Relaxed crystal structures

LaCdAsO (P4/nmm), relaxed in r2SCAN+rVV10:
{"group": "P4/nmm", "origin": 2, "cell": {"a": 4.213, "c": 9.211}, "sites": [["La", "2c", 0.25, 0.25, 0.3744], ["Cd", "2a", 0.75, 0.25, 0], ["As", "2c", 0.25, 0.25, 0.8079], ["O", "2b", 0.75, 0.25, 0.5]]}

BaZnAsF (P4/nmm), relaxed in r2SCAN+rVV10:
{"group": "P4/nmm", "origin": 2, "cell": {"a": 4.214, "c": 9.478}, "sites": [["Ba", "2c", 0.25, 0.25, 0.3361], ["Zn", "2a", 0.75, 0.25, 0], ["As", "2c", 0.25, 0.25, 0.8442], ["F", "2b", 0.75, 0.25, 0.5]]}
